Relaxed structures: Rb2ZnF4

In Rb2ZnF4, every F atom was replaced by H, Cl or Br. Each began in the structure of Rb2ZnF4, and the atoms and the lattice relaxed within its symmetry.

Rb2ZnF4 (I4/mmm), relaxed in LDA (our DFT code):
{"group": "I4/mmm", "cell": {"a": 4.041, "c": 13.295}, "sites": [["F", "4c", 0, 0.5, 0], ["F", "4e", 0, 0, 0.1494], ["Rb", "4e", 0, 0, 0.3536], ["Zn", "2a", 0, 0, 0]]}

Rb2ZnF4 (I4/mmm), relaxed in AM05 (SIESTA):
{"group": "I4/mmm", "cell": {"a": 4.184, "c": 13.711}, "sites": [["F", "4c", 0, 0.5, 0], ["F", "4e", 0, 0, 0.1474], ["Rb", "4e", 0, 0, 0.3553], ["Zn", "2a", 0, 0, 0]]}

Rb2ZnH4 (I4/mmm), unstable to distortion according to a learned potential, relaxed in HSE06 (our DFT code) (doubtful: two programs disagree under PBEsol):
{"group": "I4/mmm", "cell": {"a": 4.09, "c": 13.84}, "sites": [["H", "4c", 0, 0.5, 0], ["H", "4e", 0, 0, 0.1292], ["Rb", "4e", 0, 0, 0.3614], ["Zn", "2a", 0, 0, 0]]}

Rb2ZnH4 (I4/mmm), unstable to distortion according to a learned potential, relaxed in LDA (our DFT code):
{"group": "I4/mmm", "cell": {"a": 3.922, "c": 13.354}, "sites": [["H", "4c", 0, 0.5, 0], ["H", "4e", 0, 0, 0.1311], ["Rb", "4e", 0, 0, 0.3584], ["Zn", "2a", 0, 0, 0]]}

Rb2ZnH4 (I4/mmm), unstable to distortion according to a learned potential, relaxed in AM05 (SIESTA):
{"group": "I4/mmm", "cell": {"a": 4.097, "c": 13.841}, "sites": [["H", "4c", 0, 0.5, 0], ["H", "4e", 0, 0, 0.1286], ["Rb", "4e", 0, 0, 0.3615], ["Zn", "2a", 0, 0, 0]]}

Rb2ZnCl4 (I4/mmm), relaxed in HSE06 (our DFT code):
{"group": "I4/mmm", "cell": {"a": 5.049, "c": 15.977}, "sites": [["Cl", "4c", 0, 0.5, 0], ["Cl", "4e", 0, 0, 0.1512], ["Rb", "4e", 0, 0, 0.3598], ["Zn", "2a", 0, 0, 0]]}

Rb2ZnCl4 (I4/mmm), relaxed in PBEsol (VASP):
{"group": "I4/mmm", "cell": {"a": 4.956, "c": 15.765}, "sites": [["Cl", "4c", 0, 0.5, 0], ["Cl", "4e", 0, 0, 0.1524], ["Rb", "4e", 0, 0, 0.3598], ["Zn", "2a", 0, 0, 0]]}

Rb2ZnCl4 (I4/mmm), relaxed in LDA (our DFT code):
{"group": "I4/mmm", "cell": {"a": 4.833, "c": 15.464}, "sites": [["Cl", "4c", 0, 0.5, 0], ["Cl", "4e", 0, 0, 0.1545], ["Rb", "4e", 0, 0, 0.3588], ["Zn", "2a", 0, 0, 0]]}

Rb2ZnCl4 (I4/mmm), relaxed in AM05 (SIESTA):
{"group": "I4/mmm", "cell": {"a": 5.025, "c": 15.964}, "sites": [["Cl", "4c", 0, 0.5, 0], ["Cl", "4e", 0, 0, 0.1513], ["Rb", "4e", 0, 0, 0.3607], ["Zn", "2a", 0, 0, 0]]}

Rb2ZnBr4 (I4/mmm), unstable to distortion according to a learned potential, relaxed in HSE06 (our DFT code):
{"group": "I4/mmm", "cell": {"a": 5.369, "c": 16.724}, "sites": [["Br", "4c", 0, 0.5, 0], ["Br", "4e", 0, 0, 0.1531], ["Rb", "4e", 0, 0, 0.3617], ["Zn", "2a", 0, 0, 0]]}

Rb2ZnBr4 (I4/mmm), unstable to distortion according to a learned potential, relaxed in PBEsol (VASP):
{"group": "I4/mmm", "cell": {"a": 5.257, "c": 16.532}, "sites": [["Br", "4c", 0, 0.5, 0], ["Br", "4e", 0, 0, 0.1545], ["Rb", "4e", 0, 0, 0.3613], ["Zn", "2a", 0, 0, 0]]}

Rb2ZnBr4 (I4/mmm), unstable to distortion according to a learned potential, relaxed in r2SCAN (our DFT code):
{"group": "I4/mmm", "cell": {"a": 5.301, "c": 16.723}, "sites": [["Br", "4c", 0, 0.5, 0], ["Br", "4e", 0, 0, 0.1543], ["Rb", "4e", 0, 0, 0.3608], ["Zn", "2a", 0, 0, 0]]}

Rb2ZnBr4 (I4/mmm), unstable to distortion according to a learned potential, relaxed in LDA (our DFT code):
{"group": "I4/mmm", "cell": {"a": 5.126, "c": 16.201}, "sites": [["Br", "4c", 0, 0.5, 0], ["Br", "4e", 0, 0, 0.1568], ["Rb", "4e", 0, 0, 0.3603], ["Zn", "2a", 0, 0, 0]]}

Rb2ZnBr4 (I4/mmm), unstable to distortion according to a learned potential, relaxed in AM05 (SIESTA):
{"group": "I4/mmm", "cell": {"a": 5.32, "c": 16.772}, "sites": [["Br", "4c", 0, 0.5, 0], ["Br", "4e", 0, 0, 0.1533], ["Rb", "4e", 0, 0, 0.3617], ["Zn", "2a", 0, 0, 0]]}
